Relaxed structures from a DFT study of Ti(C6H6) adsorbed on Si-terminated C54-TiSi2(111)

They can include metastable forms and reference structures, such as a clean host or a free molecule. Learned potentials proposed many of the starting structures, and made any amorphous part.

A slab (C6H6Si48Ti25), relaxed in rev-vdW-DF2 with the first 30 atoms held:
85
Lattice="11.8869 0 0 -3.2621 11.4608 0 0 0 22.5" pbc="T T F"
Si 0.07 2.651 6
Si 6.014 2.651 6
Si 2.945 6.471 6
Si 8.889 6.471 6
Si -0.123 10.292 6
Si 5.82 10.292 6
Si 3.042 1.896 6.934
Si 8.986 1.896 6.934
Si -0.026 5.716 6.934
Si 5.917 5.716 6.934
Si 2.849 9.536 6.934
Si 8.792 9.536 6.934
Ti 5.072 0.384 7.256
Ti 11.016 0.384 7.256
Ti 2.004 4.204 7.256
Ti 7.947 4.204 7.256
Ti -1.065 8.024 7.256
Ti 4.879 8.024 7.256
Ti -0.968 3.448 8.19
Ti 4.975 3.448 8.19
Ti 1.907 7.269 8.19
Ti 7.85 7.269 8.19
Ti -1.162 11.089 8.19
Ti 4.782 11.089 8.19
Si 1.062 1.936 8.512
Si 7.005 1.936 8.512
Si 3.937 5.757 8.512
Si 9.88 5.757 8.512
Si 0.868 9.577 8.512
Si 6.812 9.577 8.512
Si 6.897 5.03 9.446
Si 3.986 1.196 9.458
Si 9.94 1.209 9.462
Si 0.925 5.026 9.458
Si -2.149 8.847 9.459
Si 3.813 8.857 9.462
Si 2.902 3.435 9.734
Si 8.877 3.448 9.74
Si -0.152 7.274 9.727
Si 5.789 7.26 9.741
Si 2.725 11.091 9.736
Si 8.672 11.093 9.741
Si 5.882 2.671 10.517
Si 2.811 6.518 10.524
Si 8.763 6.504 10.524
Si 5.707 10.352 10.547
Si -0.053 2.691 10.554
Si -0.252 10.333 10.552
Ti 4.85 4.968 10.973
Ti 2.005 1.195 11.144
Ti -1.077 5.002 11.123
Ti 7.731 8.805 11.147
Ti 7.937 1.201 11.162
Ti 1.807 8.825 11.151
Ti 4.928 0.453 11.903
Ti 10.87 0.46 11.903
Ti 1.88 4.279 11.915
Ti 7.807 4.284 11.89
Ti -1.21 8.098 11.885
Ti 4.744 8.083 11.908
Si 9.754 2.759 12.285
Si 0.718 6.563 12.284
Si -2.332 10.398 12.266
Si 3.617 10.391 12.267
Si 3.825 2.79 12.359
Si 6.617 6.522 12.413
Si 0.211 2.63 12.917
Si 6.147 2.641 12.885
Si 9.016 6.449 12.869
Si 3.035 6.459 12.889
Si 5.954 10.247 12.912
Si 0.004 10.278 12.92
Ti 4.973 4.962 13.751
H 7.545 4.747 15.555
C 6.462 4.856 15.625
C 5.88 6.142 15.629
H 6.512 7.028 15.578
H 6.091 2.717 15.738
C 5.639 3.708 15.697
C 4.233 3.842 15.734
C 3.651 5.13 15.741
C 4.478 6.278 15.709
H 4.031 7.271 15.721
H 3.599 2.956 15.755
H 2.568 5.236 15.782

A slab (C6H6Si48Ti25), relaxed in rev-vdW-DF2 with the first 30 atoms held:
85
Lattice="11.8869 0 0 -3.2621 11.4608 0 0 0 22.5" pbc="T T F"
Si 0.07 2.651 6
Si 6.014 2.651 6
Si 2.945 6.471 6
Si 8.889 6.471 6
Si -0.123 10.292 6
Si 5.82 10.292 6
Si 3.042 1.896 6.934
Si 8.986 1.896 6.934
Si -0.026 5.716 6.934
Si 5.917 5.716 6.934
Si 2.849 9.536 6.934
Si 8.792 9.536 6.934
Ti 5.072 0.384 7.256
Ti 11.016 0.384 7.256
Ti 2.004 4.204 7.256
Ti 7.947 4.204 7.256
Ti -1.065 8.024 7.256
Ti 4.879 8.024 7.256
Ti -0.968 3.448 8.19
Ti 4.975 3.448 8.19
Ti 1.907 7.269 8.19
Ti 7.85 7.269 8.19
Ti -1.162 11.089 8.19
Ti 4.782 11.089 8.19
Si 1.062 1.936 8.512
Si 7.005 1.936 8.512
Si 3.937 5.757 8.512
Si 9.88 5.757 8.512
Si 0.868 9.577 8.512
Si 6.812 9.577 8.512
Si 4.023 1.21 9.446
Si 9.937 1.206 9.457
Si 0.938 5.037 9.462
Si 6.863 5.027 9.459
Si -2.151 8.836 9.458
Si 3.803 8.85 9.462
Si 2.914 3.439 9.741
Si 8.86 3.454 9.727
Si -0.15 7.271 9.736
Si 5.797 7.272 9.741
Si 2.741 11.089 9.74
Si 8.652 11.076 9.733
Si -0.064 2.698 10.525
Si 5.888 2.684 10.524
Si 2.832 6.532 10.547
Si -0.255 10.311 10.518
Si 8.76 6.513 10.552
Si 5.697 10.332 10.553
Ti 1.974 1.147 10.973
Ti 7.935 1.181 11.121
Ti 4.856 4.985 11.147
Ti 7.754 8.835 11.143
Ti -1.068 5.004 11.151
Ti 1.8 8.842 11.163
Ti 4.933 0.463 11.89
Ti 10.892 0.459 11.914
Ti 1.87 4.262 11.909
Ti 7.803 4.277 11.885
Ti -1.209 8.094 11.903
Ti 4.734 8.1 11.903
Si 9.731 2.742 12.284
Si 0.743 6.571 12.267
Si 6.681 6.577 12.266
Si 3.619 10.399 12.284
Si 3.746 2.704 12.411
Si -2.313 10.432 12.356
Si 0.161 2.64 12.891
Si 6.146 2.623 12.869
Si 3.079 6.427 12.912
Si 9.016 6.457 12.92
Si 0.007 10.287 12.886
Si 5.963 10.269 12.917
Ti 2.105 1.154 13.752
H 4.004 2.93 15.55
H 4.6 0.5 15.571
C 3.556 0.807 15.632
C 3.22 2.176 15.614
C 0.843 1.594 15.741
C 1.866 2.57 15.686
H 1.608 3.628 15.666
C -0.729 11.29 15.714
C 1.179 0.22 15.752
H -0.202 1.897 15.797
H -0.469 10.232 15.755
H -2.871 10.928 15.786
